Relaxed surfaces of AgAu13Pd2Cu8 (Cmmm)

Miller indices refer to the conventional cell with roughly a = 8.0 Å, b = 8.1 Å, c = 11.3 Å. A slab's termination, or an adsorbate's site, needn't be the most stable one. Unless it was free, the lattice is the bulk crystal's, which may come from another functional.

A (001) slab (1 Ag, 13 Au, 8 Cu and 2 Pd atoms), relaxed in r2SCAN with the first 8 atoms held:
24
Lattice="5.6866 0 0 -0.0095 5.6865 0 0 0 23.5884" pbc="T T F"
Cu 0 0 11.137
Cu 2.843 0 11.144
Cu -0.005 2.843 11.144
Cu 2.839 2.843 11.154
Au 1.416 1.418 12.875
Pd 4.264 1.42 12.875
Pd 1.413 4.266 12.875
Au 4.261 4.268 12.875
Ag 0 0 7.179
Au 2.843 0 7.241
Au -0.005 2.843 7.241
Au 2.839 2.843 7.205
Au 1.414 1.417 9.366
Au 4.263 1.421 9.379
Au 1.414 4.266 9.379
Au 4.263 4.27 9.366
Cu 0 0 14.619
Cu 2.843 0 14.616
Cu -0.005 2.843 14.616
Cu 2.839 2.843 14.612
Au 4.262 1.422 16.34
Au 1.415 4.264 16.34
Au 1.42 1.422 16.366
Au 4.257 4.264 16.366

A (112) slab (3 Ag, 39 Au, 24 Cu and 6 Pd atoms), relaxed in r2SCAN with the first 28 atoms held:
72
Lattice="5.6866 0 0 0.019 16.0674 0 0 0 25.9234" pbc="T T F"
Ag 0.01 8.034 10.69
Au 2.853 8.034 10.69
Au 1.434 10.578 11.227
Au 4.279 10.565 11.217
Cu 2.858 12.839 11.48
Cu 5.701 12.832 11.473
Au 1.435 15.063 11.692
Pd 4.283 15.062 11.693
Cu 2.843 1.223 11.915
Cu 5.687 1.228 11.92
Au 1.424 3.477 12.161
Au 4.269 3.487 12.174
Au 2.848 6.021 12.698
Au 5.691 6.021 12.698
Au 1.427 8.556 13.222
Au 4.272 8.565 13.236
Cu 2.853 10.819 13.481
Cu 5.696 10.815 13.476
Pd 1.432 13.048 13.703
Au 4.28 13.046 13.705
Cu 2.858 15.27 13.916
Cu 5.701 15.278 13.923
Au 1.417 1.477 14.179
Au 4.262 1.464 14.17
Au 2.843 4.009 14.707
Ag 5.687 4.009 14.707
Au 4.269 6.54 15.234
Au 1.424 6.553 15.243
Au 4.284 14.926 7.34
Au 1.442 14.966 7.383
Cu 2.871 1.064 7.474
Cu 5.662 1.063 7.475
Au 1.423 3.231 7.723
Pd 4.268 3.251 7.823
Cu 0.014 5.434 7.932
Cu 2.838 5.43 7.934
Au 4.277 7.649 8.138
Au 1.424 7.656 8.14
Au 2.854 10.08 8.621
Au 5.697 10.084 8.597
Au 1.436 12.528 9.081
Au 4.279 12.528 9.102
Cu 2.878 14.733 9.53
Cu 5.687 14.731 9.527
Pd 1.422 0.973 9.678
Au 4.268 0.981 9.706
Cu 0.016 3.214 9.945
Cu 2.833 3.204 9.94
Au 4.269 5.48 10.149
Au 1.426 5.515 10.178
Cu 2.856 8.826 15.463
Cu 5.685 8.816 15.455
Au 1.427 11.044 15.696
Pd 4.272 11.05 15.718
Cu 0.02 13.285 15.931
Cu 2.844 13.286 15.918
Au 1.426 15.546 16.146
Au 4.289 15.558 16.156
Au 0.004 1.967 16.902
Au 2.843 1.964 16.953
Au 4.272 4.414 17.247
Au 1.419 4.418 17.255
Cu 2.848 6.646 17.467
Cu 5.689 6.64 17.469
Pd 1.424 8.829 17.592
Au 4.273 8.839 17.681
Cu 0.019 11.033 17.915
Cu 2.837 11.021 17.913
Au 1.427 13.198 18.221
Au 4.274 13.188 18.177
Au 2.852 15.636 18.557
Ag 5.698 15.681 18.621

A (111) slab (3 Ag, 39 Au, 24 Cu and 6 Pd atoms), relaxed in r2SCAN with the first 28 atoms held:
72
Lattice="5.6866 0 0 0.0095 12.6945 0 0 0 29.1625" pbc="T T F"
Pd 1.423 10.783 11.793
Au 4.27 10.783 11.794
Cu 2.843 8.599 12.287
Cu 5.687 8.593 12.284
Au 1.417 6.37 12.758
Au 4.262 6.383 12.767
Au 2.839 3.8 13.063
Au 5.682 3.8 13.063
Au 1.415 1.216 13.358
Au 4.26 1.23 13.367
Cu 2.843 11.695 13.838
Cu 5.687 11.701 13.841
Au 1.416 9.512 14.331
Pd 4.264 9.511 14.332
Cu 2.839 7.335 14.834
Cu 5.682 7.326 14.829
Au 1.415 5.11 15.309
Au 4.26 5.094 15.304
Au 2.834 2.526 15.605
Ag 5.677 2.526 15.605
Au 4.262 12.637 15.9
Au 1.417 12.653 15.906
Cu 2.839 10.412 16.375
Cu 5.682 10.421 16.38
Pd 1.413 8.236 16.877
Au 4.261 8.235 16.878
Cu 5.677 6.046 17.368
Cu 2.834 6.052 17.371
Cu 2.924 10.928 7.507
Cu 5.612 10.926 7.507
Au 4.267 8.743 7.6
Au 1.425 8.803 7.601
Au 0.006 6.306 7.877
Au 2.839 6.312 7.921
Au 1.417 3.855 8.258
Au 4.268 3.856 8.257
Cu 2.851 1.65 8.746
Cu 5.671 1.656 8.74
Au 1.423 12.194 9.187
Pd 4.27 12.214 9.272
Cu 2.847 9.914 9.74
Cu 5.689 9.904 9.74
Au 1.423 7.687 10.235
Au 4.269 7.659 10.234
Au 2.848 5.102 10.546
Ag 5.688 5.108 10.513
Au 1.416 2.521 10.823
Au 4.261 2.489 10.823
Cu 0.013 0.28 11.311
Cu 2.818 0.269 11.306
Au 1.408 3.82 17.865
Au 4.256 3.844 17.883
Au 2.834 1.259 18.137
Au 5.675 1.242 18.165
Au 1.413 11.36 18.438
Au 4.265 11.382 18.446
Cu 2.832 9.148 18.939
Cu 5.682 9.153 18.953
Au 1.409 6.918 19.363
Pd 4.255 6.918 19.361
Cu 2.821 4.676 19.981
Cu 5.687 4.657 19.982
Au 4.249 2.444 20.461
Au 1.412 2.452 20.474
Au 2.835 12.651 20.73
Ag 5.679 12.654 20.8
Au 4.253 10.137 21.037
Au 1.417 10.159 21.058
Cu 0.007 7.987 21.342
Cu 2.818 7.971 21.341
Pd 1.409 5.815 21.838
Au 4.26 5.826 21.853

A (113) slab (4 Ag, 52 Au, 32 Cu and 8 Pd atoms), relaxed in r2SCAN with the first 48 atoms held:
96
Lattice="5.6866 0 0 0.0285 20.4901 0 0 0 29.1359" pbc="T T F"
Cu 0.014 8.061 11.791
Cu 2.858 8.055 11.782
Au 0.024 14.98 11.925
Au 2.867 14.98 11.925
Cu 0.005 1.408 12.058
Cu 2.848 1.414 12.067
Au 1.436 10.233 12.487
Au 4.281 10.222 12.474
Au 1.426 3.553 12.71
Pd 4.273 3.552 12.711
Au 1.446 17.362 12.935
Au 4.291 17.369 12.95
Cu 0.01 5.697 13.372
Cu 2.853 5.693 13.366
Ag 0.019 12.612 13.5
Au 2.862 12.612 13.5
Cu 0.029 19.528 13.628
Cu 2.872 19.531 13.633
Au 1.434 7.856 14.049
Au 4.279 7.863 14.064
Pd 1.423 1.182 14.288
Au 4.27 1.181 14.289
Au 1.443 15.002 14.525
Au 4.288 14.991 14.513
Cu 0.005 3.326 14.941
Cu 2.848 3.32 14.932
Au 0.014 10.245 15.075
Au 2.858 10.245 15.075
Cu 0.024 17.164 15.208
Cu 2.867 17.17 15.217
Au 1.427 5.499 15.636
Au 4.272 5.488 15.624
Au 1.445 19.309 15.86
Pd 4.292 19.308 15.861
Au 1.436 12.628 16.085
Au 4.281 12.635 16.1
Cu 2.843 0.959 16.516
Cu 5.687 0.963 16.521
Au 2.853 7.878 16.649
Ag 5.696 7.878 16.649
Cu 2.862 14.797 16.783
Cu 5.706 14.793 16.777
Au 1.424 3.121 17.199
Au 4.269 3.128 17.214
Pd 1.442 16.938 17.438
Au 4.289 16.937 17.439
Au 1.434 10.268 17.675
Au 4.279 10.257 17.663
Ag 0.006 1.848 7.399
Au 2.852 1.841 7.474
Au 1.434 4.242 8.246
Au 4.275 4.243 8.209
Au 0.028 19.807 8.836
Au 2.87 19.764 8.824
Cu 2.864 6.308 8.97
Cu 5.692 6.296 8.966
Au 1.434 8.428 9.596
Pd 4.282 8.417 9.678
Au 1.419 1.674 9.864
Au 4.277 1.678 9.875
Cu 0.017 10.538 10.266
Cu 2.859 10.531 10.266
Ag 0.028 17.361 10.325
Au 2.87 17.389 10.385
Cu 2.857 3.83 10.486
Cu 5.691 3.83 10.472
Au 1.436 12.685 10.916
Au 4.291 12.684 10.91
Pd 1.433 5.939 11.146
Au 4.278 5.935 11.159
Au 1.45 19.732 11.39
Au 4.301 19.72 11.378
Cu 0.026 19.086 18.101
Cu 2.864 19.086 18.099
Au 0.009 5.424 18.273
Au 2.851 5.432 18.255
Cu 2.869 12.431 18.338
Cu 5.693 12.424 18.331
Au 4.261 0.73 18.74
Au 1.42 0.75 18.763
Au 1.438 14.551 18.979
Pd 4.284 14.55 19.002
Au 1.428 7.723 19.214
Au 4.28 7.72 19.21
Cu 0.033 16.726 19.621
Cu 2.85 16.724 19.618
Cu 2.859 9.861 19.863
Cu 5.697 9.856 19.864
Au 1.444 18.838 20.318
Au 4.286 18.846 20.333
Pd 1.436 11.979 20.41
Au 4.281 11.975 20.51
Cu 0.041 14.068 21.158
Cu 2.836 14.067 21.159
Au 1.441 16.203 21.745
Au 4.283 16.172 21.699
